Relaxed crystal structures

Ag2Ir2O5 (R-3m), relaxed in r2SCAN:
{"group": "R-3m", "cell": {"a": 3.144, "c": 40.603}, "sites": [["Ag", "6c", 0, 0, 0.3689], ["Ir", "6c", 0, 0, 0.1148], ["O", "3a", 0, 0, 0], ["O", "6c", 0, 0, 0.1975], ["O", "6c", 0, 0, 0.4245]]}

Ag2Ir2O5 (C2/m), relaxed in r2SCAN:
{"group": "C2/m", "cell": {"a": 5.52, "b": 15.757, "c": 6.458, "beta": 106.67}, "sites": [["Ag", "2a", 0, 0, 0], ["Ag", "2d", 0.5, 0, 0.5], ["Ag", "4h", 0.5, 0.404, 0.5], ["Ir", "4g", 0, 0.2016, 0], ["Ir", "4g", 0, 0.3975, 0], ["O", "4i", 0.4506, 0, 0.1736], ["O", "8j", 0.3603, 0.3878, 0.1616], ["O", "8j", 0.384, 0.2021, 0.1494]]}

Ag2Ir2O5 (C2/m), relaxed in r2SCAN:
{"group": "C2/m", "cell": {"a": 21.959, "b": 3.125, "c": 6.317, "beta": 97.9}, "sites": [["Ir", "4i", 0.0725, 0, 0.7852], ["Ir", "4i", 0.0752, 0.5, 0.2859], ["O", "4i", 0.074, 0, 0.0937], ["O", "4i", 0.0735, 0, 0.4773], ["O", "4i", 0.0161, 0.5, 0.7584], ["O", "4i", 0.1294, 0.5, 0.8128], ["O", "4i", 0.1642, 0.5, 0.3316], ["Ag", "4i", 0.2094, 0, 0.1037], ["Ag", "4i", 0.2047, 0, 0.6108]]}

Ag2Ir2O5 (Cmc21), relaxed in r2SCAN:
{"group": "Cmc2_1", "cell": {"a": 3.124, "b": 29.785, "c": 4.653}, "sites": [["Ir", "4a", 0, 0.213, 0], ["Ir", "4a", 0.5, 0.1385, 0.4988], ["O", "4a", 0.5, 0.241, 0.1954], ["O", "4a", 0.5, 0.1862, 0.7993], ["O", "4a", 0, 0.1672, 0.3036], ["O", "4a", 0, 0.1136, 0.7134], ["O", "4a", 0.5, 0.0879, 0.2663], ["Ag", "4a", 0, 0.0289, 0.3373], ["Ag", "4a", 0.5, 0.0497, 0.8309]]}

AgIr2O5 (Pmma), relaxed in r2SCAN:
{"group": "Pmma", "cell": {"a": 6.416, "b": 3.124, "c": 9.382}, "sites": [["Ir", "2e", 0.25, 0, 0.174], ["Ir", "2f", 0.25, 0.5, 0.8319], ["O", "4i", 0.5567, 0, 0.1673], ["O", "2f", 0.25, 0.5, 0.0425], ["O", "2f", 0.25, 0.5, 0.3082], ["O", "2f", 0.25, 0.5, 0.6306], ["Ag", "2d", 0, 0.5, 0.5]]}

Ag2Ir2O5 (Pmm2), relaxed in r2SCAN:
{"group": "Pmm2", "cell": {"a": 6.343, "b": 3.156, "c": 43.422}, "sites": [["Ir", "1a", 0, 0, 0], ["Ir", "1d", 0.5, 0.5, -0.0008], ["O", "2e", 0.3087, 0, -0.0002], ["O", "1b", 0, 0.5, 0.9715], ["O", "1b", 0, 0.5, 0.028], ["Ir", "1c", 0.5, 0, 0.0731], ["Ir", "1b", 0, 0.5, 0.0729], ["O", "2e", 0.1914, 0, 0.073], ["O", "1d", 0.5, 0.5, 0.0452], ["O", "1d", 0.5, 0.5, 0.1011], ["Ir", "1a", 0, 0, 0.1462], ["Ir", "1d", 0.5, 0.5, 0.1462], ["O", "2e", 0.3084, 0, 0.1462], ["O", "1b", 0, 0.5, 0.1181], ["O", "1b", 0, 0.5, 0.1742], ["Ir", "1c", 0.5, 0, 0.2193], ["Ir", "1b", 0, 0.5, 0.2193], ["O", "2e", 0.1915, 0, 0.2193], ["O", "1d", 0.5, 0.5, 0.1913], ["O", "1d", 0.5, 0.5, 0.2474], ["Ir", "1a", 0, 0, 0.2923], ["Ir", "1d", 0.5, 0.5, 0.2925], ["O", "2e", 0.3086, 0, 0.2925], ["O", "1b", 0, 0.5, 0.2643], ["O", "1b", 0, 0.5, 0.3203], ["Ir", "1c", 0.5, 0, 0.3657], ["Ir", "1b", 0, 0.5, 0.3654], ["O", "2e", 0.1915, 0, 0.3655], ["O", "1d", 0.5, 0.5, 0.3377], ["O", "1d", 0.5, 0.5, 0.3938], ["Ir", "1a", 0, 0, 0.4383], ["Ir", "1d", 0.5, 0.5, 0.4391], ["O", "2e", 0.3084, 0, 0.4388], ["O", "1b", 0, 0.5, 0.4104], ["O", "1b", 0, 0.5, 0.4662], ["Ir", "1c", 0.5, 0, 0.5126], ["Ir", "1b", 0, 0.5, 0.5118], ["O", "2e", 0.1918, 0, 0.5114], ["O", "1d", 0.5, 0.5, 0.4843], ["O", "1d", 0.5, 0.5, 0.5421], ["O", "1b", 0, 0.5, 0.555], ["Ag", "2f", 0.2608, 0.5, 0.5826], ["O", "1d", 0.5, 0.5, 0.6163], ["O", "1b", 0, 0.5, 0.6165], ["Ag", "1c", 0.5, 0, 0.6484], ["Ag", "1a", 0, 0, 0.6481], ["O", "1d", 0.5, 0.5, 0.6805], ["O", "1b", 0, 0.5, 0.6803], ["Ag", "2f", 0.2495, 0.5, 0.7136], ["O", "1b", 0, 0.5, 0.7469], ["O", "1d", 0.5, 0.5, 0.7467], ["Ag", "2e", 0.2526, 0, 0.7729], ["Ag", "1b", 0, 0.5, 0.8124], ["Ag", "1d", 0.5, 0.5, 0.8136], ["Ag", "2e", 0.2455, 0, 0.853], ["Ag", "1b", 0, 0.5, 0.8938], ["Ag", "1d", 0.5, 0.5, 0.8921], ["Ag", "2e", 0.2472, 0, 0.9336], ["O", "1d", 0.5, 0.5, 0.9546]]}

Ag2Ir2O5 (Cmcm), relaxed in r2SCAN:
{"group": "Cmcm", "cell": {"a": 3.111, "b": 11.793, "c": 12.129}, "sites": [["Ir", "8f", 0, 0.2264, 0.3908], ["O", "4c", 0, 0.3044, 0.25], ["O", "8f", 0, 0.6248, 0.3629], ["O", "8f", 0, 0.8254, 0.4446], ["Ag", "4b", 0, 0.5, 0], ["Ag", "4c", 0, 0.9686, 0.25]]}

IrO2 (Pnma), relaxed in r2SCAN:
{"group": "Pnma", "cell": {"a": 9.866, "b": 3.153, "c": 4.418}, "sites": [["Ir", "4c", 0.1364, 0.25, 0.9852], ["O", "4c", 0.9599, 0.25, 0.2076], ["O", "4c", 0.285, 0.25, 0.6957]]}

Ag2Ir2O5 (P21/c), relaxed in r2SCAN:
{"group": "P2_1/c", "cell": {"a": 16.861, "b": 4.591, "c": 5.535, "beta": 99.8}, "sites": [["Ir", "4e", 0.0766, -0.0002, 0.2068], ["Ir", "4e", 0.2314, -0.0002, 0.6147], ["O", "4e", 0.0305, 0.6904, 0.388], ["O", "4e", 0.1221, 0.3104, 1.0268], ["O", "4e", 0.183, 0.7001, 0.8043], ["O", "4e", 0.2738, 0.2867, 0.4157], ["O", "4e", 0.3334, 0.6893, 0.164], ["Ag", "4e", 0.3982, 0.2297, 0.2028], ["Ag", "4e", 0.4502, 0.749, 0.4754]]}

Ag2Ir2O5 (P1), relaxed in r2SCAN:
{"group": "P1", "cell": {"a": 3.157, "b": 6.344, "c": 43.728, "alpha": 92.1, "beta": 90.76, "gamma": 90}, "sites": [["Ag", "1a", 0, 0, 0], ["Ag", "1a", 0.0001, 0.4931, 0.0006], ["Ag", "1a", 0.0128, 0.015, 0.0802], ["Ag", "1a", 0.0169, 0.5184, 0.0798], ["Ag", "1a", 0.0314, 0.0497, 0.2113], ["Ag", "1a", 0.0537, 0.5504, 0.2115], ["Ag", "1a", 0.461, 0.3251, 0.2761], ["Ag", "1a", 0.4616, 0.8067, 0.276], ["Ag", "1a", 0.4925, 0.2381, 0.9598], ["Ag", "1a", 0.4928, 0.7349, 0.9613], ["Ag", "1a", 0.5075, 0.2547, 0.0404], ["Ag", "1a", 0.5073, 0.7585, 0.0398], ["Ag", "1a", 0.5293, 0.2845, 0.1467], ["Ag", "1a", 0.5296, 0.7833, 0.1468], ["Ag", "1a", 0.9851, 0.4731, 0.9198], ["Ag", "1a", 0.9852, 0.98, 0.9201], ["Ir", "1a", 0.373, 0.0832, 0.3455], ["Ir", "1a", 0.393, 0.6012, 0.4178], ["Ir", "1a", 0.4058, 0.1195, 0.491], ["Ir", "1a", 0.4192, 0.6377, 0.5634], ["Ir", "1a", 0.4327, 0.156, 0.6362], ["Ir", "1a", 0.4461, 0.6743, 0.7089], ["Ir", "1a", 0.4596, 0.1926, 0.7816], ["Ir", "1a", 0.473, 0.7111, 0.8549], ["Ir", "1a", 0.88, 0.583, 0.3447], ["Ir", "1a", 0.8925, 0.1013, 0.4185], ["Ir", "1a", 0.9058, 0.6194, 0.4906], ["Ir", "1a", 0.9193, 0.1377, 0.5636], ["Ir", "1a", 0.9327, 0.6559, 0.6361], ["Ir", "1a", 0.9461, 0.1742, 0.7088], ["Ir", "1a", 0.9595, 0.6926, 0.7815], ["Ir", "1a", 0.9729, 0.2108, 0.8541], ["O", "1a", 0.34, 0.0724, 0.3025], ["O", "1a", 0.378, 0.5755, 0.3154], ["O", "1a", 0.3849, 0.59, 0.3729], ["O", "1a", 0.3869, 0.0943, 0.3908], ["O", "1a", 0.3975, 0.1083, 0.4462], ["O", "1a", 0.4007, 0.6124, 0.4628], ["O", "1a", 0.4109, 0.6264, 0.5185], ["O", "1a", 0.4141, 0.1307, 0.5358], ["O", "1a", 0.4244, 0.1448, 0.5914], ["O", "1a", 0.4275, 0.6489, 0.6083], ["O", "1a", 0.4378, 0.6629, 0.664], ["O", "1a", 0.441, 0.1672, 0.681], ["O", "1a", 0.4513, 0.1813, 0.7367], ["O", "1a", 0.4544, 0.6856, 0.7537], ["O", "1a", 0.4647, 0.6996, 0.8092], ["O", "1a", 0.4678, 0.2038, 0.8262], ["O", "1a", 0.4781, 0.2178, 0.8824], ["O", "1a", 0.4812, 0.7222, 0.8993], ["O", "1a", 0.5179, 0.0249, 0.1165], ["O", "1a", 0.5249, 0.5274, 0.1161], ["O", "1a", 0.5284, 0.0415, 0.179], ["O", "1a", 0.5373, 0.0582, 0.2429], ["O", "1a", 0.5473, 0.5426, 0.179], ["O", "1a", 0.5631, 0.5575, 0.2437], ["O", "1a", 0.8746, 0.275, 0.3459], ["O", "1a", 0.8748, 0.8916, 0.3459], ["O", "1a", 0.8928, 0.4096, 0.418], ["O", "1a", 0.8928, 0.7928, 0.418], ["O", "1a", 0.9058, 0.311, 0.4909], ["O", "1a", 0.9058, 0.928, 0.4909], ["O", "1a", 0.9192, 0.4463, 0.5635], ["O", "1a", 0.9192, 0.8291, 0.5635], ["O", "1a", 0.9327, 0.3475, 0.6362], ["O", "1a", 0.9327, 0.9644, 0.6362], ["O", "1a", 0.9461, 0.4826, 0.7089], ["O", "1a", 0.9461, 0.8659, 0.7089], ["O", "1a", 0.9595, 0.0011, 0.7815], ["O", "1a", 0.9595, 0.384, 0.7815], ["O", "1a", 0.973, 0.5196, 0.8543], ["O", "1a", 0.9729, 0.9022, 0.8543]]}

Ag2Ir2O5 (Cm), relaxed in r2SCAN:
{"group": "Cm", "cell": {"a": 88.13, "b": 3.15, "c": 6.355, "beta": 92.09}, "sites": [["Ir", "2a", 0.9997, 0, 0], ["Ir", "2a", 0.0002, 0.5, 0.5002], ["O", "2a", 0.0004, 0, 0.3083], ["O", "2a", 0.0003, 0, 0.6923], ["O", "2a", 0.9851, 0.5, 0.9928], ["O", "2a", 0.0137, 0.5, 0.0069], ["O", "2a", 0.9789, 0.5, 0.4891], ["Ir", "2a", 0.0364, 0, 0.5189], ["Ir", "2a", 0.036, 0.5, 0.0186], ["O", "2a", 0.0361, 0, 0.2107], ["O", "2a", 0.0361, 0, 0.8267], ["O", "2a", 0.0226, 0.5, 0.512], ["O", "2a", 0.0502, 0.5, 0.5258], ["Ir", "2a", 0.0722, 0, 0.0369], ["Ir", "2a", 0.0723, 0.5, 0.537], ["O", "2a", 0.0723, 0, 0.3451], ["O", "2a", 0.0723, 0, 0.7289], ["O", "2a", 0.0583, 0.5, 0.03], ["O", "2a", 0.086, 0.5, 0.0439], ["Ir", "2a", 0.1084, 0, 0.5552], ["Ir", "2a", 0.1083, 0.5, 0.0551], ["O", "2a", 0.1083, 0, 0.2469], ["O", "2a", 0.1083, 0, 0.8633], ["O", "2a", 0.0946, 0.5, 0.5483], ["O", "2a", 0.1222, 0.5, 0.5621], ["Ir", "2a", 0.1443, 0, 0.0732], ["Ir", "2a", 0.1445, 0.5, 0.5732], ["O", "2a", 0.1444, 0, 0.3814], ["O", "2a", 0.1444, 0, 0.7651], ["O", "2a", 0.1305, 0.5, 0.0662], ["O", "2a", 0.1582, 0.5, 0.0801], ["Ir", "2a", 0.1806, 0, 0.5915], ["Ir", "2a", 0.1804, 0.5, 0.0913], ["O", "2a", 0.1804, 0, 0.2832], ["O", "2a", 0.1804, 0, 0.8995], ["O", "2a", 0.1667, 0.5, 0.5845], ["O", "2a", 0.1945, 0.5, 0.5985], ["Ir", "2a", 0.2163, 0, 0.1095], ["Ir", "2a", 0.2168, 0.5, 0.6098], ["O", "2a", 0.2166, 0, 0.4177], ["O", "2a", 0.2166, 0, 0.8017], ["O", "2a", 0.2025, 0.5, 0.1026], ["O", "2a", 0.23, 0.5, 0.1164], ["Ir", "2a", 0.2532, 0, 0.6284], ["Ir", "2a", 0.2525, 0.5, 0.128], ["O", "2a", 0.2524, 0, 0.3201], ["O", "2a", 0.2524, 0, 0.9358], ["O", "2a", 0.2391, 0.5, 0.6213], ["O", "2a", 0.2679, 0.5, 0.6357], ["O", "2a", 0.2739, 0.5, 0.1389], ["Ag", "2a", 0.2875, 0.5, 0.4037], ["Ag", "2a", 0.2875, 0.5, 0.8878], ["O", "2a", 0.3029, 0.5, 0.1537], ["O", "2a", 0.3029, 0.5, 0.6535], ["Ag", "2a", 0.3204, 0, 0.1625], ["Ag", "2a", 0.3208, 0, 0.6624], ["Ag", "2a", 0.3404, 0.5, 0.4194], ["Ag", "2a", 0.3403, 0.5, 0.9254], ["Ag", "2a", 0.3604, 0, 0.1822], ["Ag", "2a", 0.3599, 0, 0.6826], ["Ag", "2a", 0.3799, 0.5, 0.4446], ["Ag", "2a", 0.38, 0.5, 0.9403], ["Ag", "2a", 0.9653, 0.5, 0.2214], ["Ag", "2a", 0.9653, 0.5, 0.7428], ["O", "2a", 0.9487, 0.5, 0.9738], ["O", "2a", 0.9486, 0.5, 0.4724], ["Ag", "2a", 0.9328, 0, 0.9675], ["Ag", "2a", 0.9331, 0, 0.4666], ["O", "2a", 0.9177, 0.5, 0.9627], ["O", "2a", 0.918, 0.5, 0.4607], ["Ag", "2a", 0.8997, 0.5, 0.2035], ["Ag", "2a", 0.8999, 0.5, 0.7015]]}

Ag2Ir2O5 (P2/m), relaxed in r2SCAN:
{"group": "P2/m", "cell": {"a": 6.329, "b": 3.144, "c": 21.568, "beta": 91.98}, "sites": [["Ag", "1a", 0, 0, 0], ["Ag", "1e", 0.5, 0.5, 0], ["Ag", "2m", 0.0049, 0, 0.5817], ["Ag", "2m", 0.4853, 0, 0.4188], ["Ag", "2n", 0.2487, 0.5, 0.4987], ["Ir", "2m", 0.2229, 0, 0.2847], ["Ir", "2m", 0.296, 0, 0.8617], ["Ir", "2n", 0.2047, 0.5, 0.1362], ["Ir", "2n", 0.2769, 0.5, 0.7132], ["O", "2m", 0.0123, 0, 0.1376], ["O", "2m", 0.0855, 0, 0.7144], ["O", "2m", 0.3969, 0, 0.1374], ["O", "2m", 0.4689, 0, 0.7141], ["O", "2n", 0.193, 0.5, 0.0465], ["O", "2n", 0.2151, 0.5, 0.2279], ["O", "2n", 0.23, 0.5, 0.3423], ["O", "2n", 0.2657, 0.5, 0.6229], ["O", "2n", 0.2897, 0.5, 0.8053], ["O", "2n", 0.2953, 0.5, 0.9188]]}

AgIr2O5 (P2/m), relaxed in r2SCAN:
{"group": "P2/m", "cell": {"a": 6.335, "b": 3.152, "c": 9.133, "beta": 94.97}, "sites": [["Ag", "1a", 0, 0, 0], ["Ag", "1e", 0.5, 0.5, 0], ["Ir", "2m", 0.7276, 0, 0.327], ["Ir", "2n", 0.228, 0.5, 0.3216], ["O", "2m", 0.0362, 0, 0.3247], ["O", "2m", 0.4203, 0, 0.3249], ["O", "2n", 0.2016, 0.5, 0.1091], ["O", "2n", 0.7181, 0.5, 0.1919], ["O", "2n", 0.7457, 0.5, 0.4611]]}

Ag2Ir2O5 (P2/m), relaxed in r2SCAN:
{"group": "P2/m", "cell": {"a": 6.331, "b": 3.146, "c": 43.341, "beta": 88.87}, "sites": [["Ag", "1a", 0, 0, 0], ["Ag", "1e", 0.5, 0.5, 0], ["Ir", "2m", 0.6779, 0, 0.0687], ["Ir", "2n", 0.1791, 0.5, 0.0676], ["O", "2m", 0.9867, 0, 0.0683], ["O", "2m", 0.3709, 0, 0.0683], ["O", "2n", 0.1851, 0.5, 0.023], ["O", "2n", 0.6892, 0.5, 0.0403], ["O", "2n", 0.6753, 0.5, 0.0969], ["Ir", "2m", 0.1697, 0, 0.1414], ["Ir", "2n", 0.6685, 0.5, 0.1426], ["O", "2m", 0.8609, 0, 0.1419], ["O", "2m", 0.4767, 0, 0.1419], ["O", "2n", 0.6627, 0.5, 0.1872], ["O", "2n", 0.1585, 0.5, 0.1698], ["O", "2n", 0.1723, 0.5, 0.1132], ["Ag", "2m", 0.8479, 0, 0.2102], ["Ag", "2n", 0.3474, 0.5, 0.2102], ["Ir", "2m", 0.5258, 0, 0.2789], ["Ir", "2n", 0.0269, 0.5, 0.2779], ["O", "2m", 0.8345, 0, 0.2786], ["O", "2m", 0.2187, 0, 0.2785], ["O", "2n", 0.0322, 0.5, 0.2333], ["O", "2n", 0.5374, 0.5, 0.2505], ["O", "2n", 0.5217, 0.5, 0.307], ["Ir", "2m", 0.0174, 0, 0.3518], ["Ir", "2n", 0.5171, 0.5, 0.3528], ["O", "2m", 0.7085, 0, 0.3522], ["O", "2m", 0.3257, 0, 0.3523], ["O", "2n", 0.5118, 0.5, 0.3976], ["O", "2n", 0.0137, 0.5, 0.3803], ["O", "2n", 0.0203, 0.5, 0.3235], ["Ag", "2m", 0.7636, 0, 0.4184], ["Ag", "2m", 0.2574, 0, 0.4189], ["Ag", "2n", 0.0035, 0.5, 0.4588], ["Ag", "2n", 0.5073, 0.5, 0.4606], ["Ag", "2m", 0.2442, 0, 0.4997]]}
